Relaxed surfaces of FeMn2Al2Ga (Amm2)

Miller indices refer to the conventional cell with roughly a = 3.7 Å, b = 3.8 Å, c = 11.6 Å. A slab's termination, or an adsorbate's site, needn't be the most stable one. Unless it was free, the lattice is the bulk crystal's, which may come from another functional.

A (113) slab (16 Al, 8 Fe, 8 Ga and 16 Mn atoms), relaxed in r2SCAN with the first 24 atoms held:
48
Lattice="8.1469 0 0 -2.7445 9.1457 0 0 0 20.8814" pbc="T T F"
Mn 5.512 1.099 5.838
Al 1.403 3.374 5.77
Al 4.078 3.41 5.763
Ga 6.828 3.399 5.788
Mn 0.067 5.672 5.838
Al 4.104 7.947 5.77
Al -1.368 7.983 5.763
Ga 1.383 7.972 5.788
Mn 2.733 1.121 5.94
Mn 5.434 5.694 5.94
Fe 0.044 1.112 6.04
Fe 2.745 5.684 6.04
Al 1.391 0.411 8.098
Al 4.099 0.415 8.104
Ga 6.821 0.411 8.099
Mn 0.055 2.68 8.075
Fe 2.751 2.691 8.09
Mn 5.428 2.714 8.122
Al -1.346 4.988 8.104
Ga 1.375 4.984 8.099
Al 4.092 4.983 8.098
Mn -0.018 7.287 8.122
Mn 2.756 7.252 8.075
Fe 5.453 7.264 8.09
Ga 1.374 2.058 10.299
Al 4.091 2.062 10.284
Al 6.811 2.074 10.3
Mn 2.76 4.306 10.267
Fe 5.455 4.311 10.262
Mn -0.005 4.354 10.284
Al -1.354 6.634 10.284
Al 1.365 6.647 10.3
Ga 4.075 6.63 10.299
Fe 0.009 8.884 10.262
Mn 2.696 8.927 10.284
Mn 5.462 8.879 10.267
Fe 5.45 1.332 12.331
Fe 0.004 5.905 12.331
Mn 2.753 1.345 12.461
Mn -0.014 1.363 12.53
Mn 2.687 5.936 12.53
Mn 5.454 5.918 12.461
Ga 4.109 3.627 12.637
Al 6.766 3.643 12.601
Al 1.347 3.658 12.604
Ga -1.336 8.199 12.637
Al 1.32 8.216 12.601
Al 4.049 8.231 12.604

A (113) slab with H added as an adsorbate (16 Al, 8 Fe, 8 Ga, 1 H and 16 Mn atoms, net moment 0.1 μB), relaxed in r2SCAN with the first 24 atoms held:
49
Lattice="8.1469 0 0 -2.7445 9.1457 0 0 0 20.8814" pbc="T T F"
Ga 4.103 3.602 5.747
Ga -1.343 8.175 5.747
Al 1.347 3.634 5.776
Al 6.759 3.614 5.778
Al 1.314 8.187 5.778
Al 4.049 8.206 5.776
Mn -0.017 1.342 5.861
Mn 2.749 1.321 5.917
Mn 2.684 5.915 5.861
Mn 5.45 5.894 5.917
Fe 5.446 1.308 6.045
Fe 0 5.881 6.045
Ga 1.375 2.024 8.097
Al 4.092 2.023 8.098
Al 6.801 2.027 8.092
Mn -0.018 4.327 8.075
Mn 2.756 4.292 8.122
Fe 5.453 4.304 8.106
Al -1.354 6.596 8.098
Al 1.355 6.6 8.092
Ga 4.076 6.597 8.097
Fe 0.007 8.877 8.106
Mn 2.684 8.9 8.075
Mn 5.458 8.865 8.122
Al 1.403 0.377 10.296
Al 4.1 0.383 10.285
Ga 6.8 0.381 10.301
Mn 0.046 2.65 10.28
Fe 2.754 2.699 10.314
Mn 5.42 2.708 10.273
Al -1.341 4.947 10.283
Ga 1.358 4.946 10.283
Al 4.102 4.959 10.261
Mn 2.744 7.217 10.277
Mn -0.017 7.273 10.254
Fe 5.45 7.275 10.287
Fe 0.038 1.089 12.341
Fe 2.739 5.637 12.329
Mn 5.424 5.678 12.424
Mn 2.736 1.088 12.459
Mn 0.053 5.643 12.547
Mn 5.495 1.066 12.558
Al 1.377 3.345 12.597
Al 4.078 3.415 12.579
Ga 6.813 3.372 12.574
Ga 1.385 7.913 12.566
Al 4.089 7.92 12.605
Al -1.376 7.959 12.623
H 4.07 1.766 13.473

A (113) slab with H added as an adsorbate (16 Al, 8 Fe, 8 Ga, 1 H and 16 Mn atoms, net moment 0.2 μB), relaxed in r2SCAN with the first 24 atoms held:
49
Lattice="8.1469 0 0 -2.7445 9.1457 0 0 0 20.8814" pbc="T T F"
Mn 5.512 1.099 5.838
Al 1.403 3.374 5.77
Al 4.078 3.41 5.763
Ga 6.828 3.399 5.788
Mn 0.067 5.672 5.838
Al 4.104 7.947 5.77
Al -1.368 7.983 5.763
Ga 1.383 7.972 5.788
Mn 2.733 1.121 5.94
Mn 5.434 5.694 5.94
Fe 0.044 1.112 6.04
Fe 2.745 5.684 6.04
Al 1.391 0.411 8.098
Al 4.099 0.415 8.104
Ga 6.821 0.411 8.099
Mn 0.055 2.68 8.075
Fe 2.751 2.691 8.09
Mn 5.428 2.714 8.122
Al -1.346 4.988 8.104
Ga 1.375 4.984 8.099
Al 4.092 4.983 8.098
Mn -0.018 7.287 8.122
Mn 2.756 7.252 8.075
Fe 5.453 7.264 8.09
Ga 1.374 2.051 10.293
Al 4.096 2.054 10.283
Al 6.813 2.072 10.3
Mn 2.755 4.302 10.275
Fe 5.456 4.307 10.257
Mn -0.002 4.363 10.293
Al -1.345 6.627 10.309
Al 1.367 6.637 10.274
Ga 4.08 6.617 10.306
Fe 0.013 8.872 10.265
Mn 2.702 8.911 10.287
Mn 5.465 8.878 10.257
Fe 5.457 1.32 12.334
Fe 0.054 5.878 12.372
Mn 2.755 1.345 12.452
Mn -0.013 1.352 12.521
Mn 5.465 5.912 12.483
Mn 2.674 5.951 12.494
Al 1.351 3.635 12.602
Ga 4.113 3.625 12.628
Al 6.771 3.636 12.592
Ga -1.343 8.214 12.613
Al 4.059 8.226 12.594
Al 1.323 8.251 12.574
H 1.245 6.502 13.443

A (113) slab with H added as an adsorbate (16 Al, 8 Fe, 8 Ga, 1 H and 16 Mn atoms, net moment 0.1 μB), relaxed in r2SCAN with the first 24 atoms held:
49
Lattice="8.1469 0 0 -2.7445 9.1457 0 0 0 20.8814" pbc="T T F"
Ga 4.103 3.602 5.747
Ga -1.343 8.175 5.747
Al 1.347 3.634 5.776
Al 6.759 3.614 5.778
Al 1.314 8.187 5.778
Al 4.049 8.206 5.776
Mn -0.017 1.342 5.861
Mn 2.749 1.321 5.917
Mn 2.684 5.915 5.861
Mn 5.45 5.894 5.917
Fe 5.446 1.308 6.045
Fe 0 5.881 6.045
Ga 1.375 2.024 8.097
Al 4.092 2.023 8.098
Al 6.801 2.027 8.092
Mn -0.018 4.327 8.075
Mn 2.756 4.292 8.122
Fe 5.453 4.304 8.106
Al -1.354 6.596 8.098
Al 1.355 6.6 8.092
Ga 4.076 6.597 8.097
Fe 0.007 8.877 8.106
Mn 2.684 8.9 8.075
Mn 5.458 8.865 8.122
Al 1.393 0.376 10.284
Al 4.101 0.388 10.28
Ga 6.804 0.372 10.29
Mn 0.041 2.656 10.281
Fe 2.742 2.708 10.288
Mn 5.42 2.705 10.253
Al 4.089 4.948 10.308
Al -1.345 4.956 10.295
Ga 1.356 4.952 10.266
Mn 2.741 7.211 10.298
Mn -0.019 7.278 10.27
Fe 5.446 7.264 10.285
Fe 0.033 1.095 12.336
Mn 2.732 1.103 12.422
Fe 2.707 5.68 12.384
Mn 5.51 1.085 12.541
Mn 0.07 5.652 12.528
Mn 5.431 5.674 12.466
Al 1.391 3.303 12.57
Al 4.083 3.368 12.595
Ga 6.824 3.373 12.589
Al 4.1 7.929 12.6
Al -1.372 7.964 12.617
Ga 1.38 7.979 12.583
H 1.516 5.014 13.436

A (113) slab (16 Al, 8 Fe, 8 Ga and 16 Mn atoms), relaxed in r2SCAN with the first 24 atoms held:
48
Lattice="8.1469 0 0 -2.7445 9.1457 0 0 0 20.8814" pbc="T T F"
Ga 4.103 3.602 5.747
Ga -1.343 8.175 5.747
Al 1.347 3.634 5.776
Al 6.759 3.614 5.778
Al 1.314 8.187 5.778
Al 4.049 8.206 5.776
Mn -0.017 1.342 5.861
Mn 2.749 1.321 5.917
Mn 2.684 5.915 5.861
Mn 5.45 5.894 5.917
Fe 5.446 1.308 6.045
Fe 0 5.881 6.045
Ga 1.375 2.024 8.097
Al 4.092 2.023 8.098
Al 6.801 2.027 8.092
Mn -0.018 4.327 8.075
Mn 2.756 4.292 8.122
Fe 5.453 4.304 8.106
Al -1.354 6.596 8.098
Al 1.355 6.6 8.092
Ga 4.076 6.597 8.097
Fe 0.007 8.877 8.106
Mn 2.684 8.9 8.075
Mn 5.458 8.865 8.122
Al 1.398 0.371 10.286
Al 4.104 0.376 10.287
Ga 6.804 0.374 10.29
Mn 0.046 2.646 10.282
Fe 2.744 2.697 10.292
Mn 5.424 2.703 10.263
Al -1.343 4.949 10.287
Ga 1.358 4.946 10.29
Al 4.099 4.944 10.285
Mn 2.747 7.219 10.282
Mn -0.022 7.276 10.262
Fe 5.446 7.27 10.291
Fe 0.04 1.084 12.331
Fe 2.74 5.657 12.33
Mn 2.73 1.1 12.441
Mn 5.431 5.673 12.44
Mn 5.509 1.08 12.555
Al 1.393 3.346 12.611
Al 4.072 3.389 12.628
Ga 6.828 3.375 12.594
Mn 0.062 5.653 12.555
Ga 1.382 7.947 12.593
Al 4.093 7.919 12.61
Al -1.375 7.961 12.628
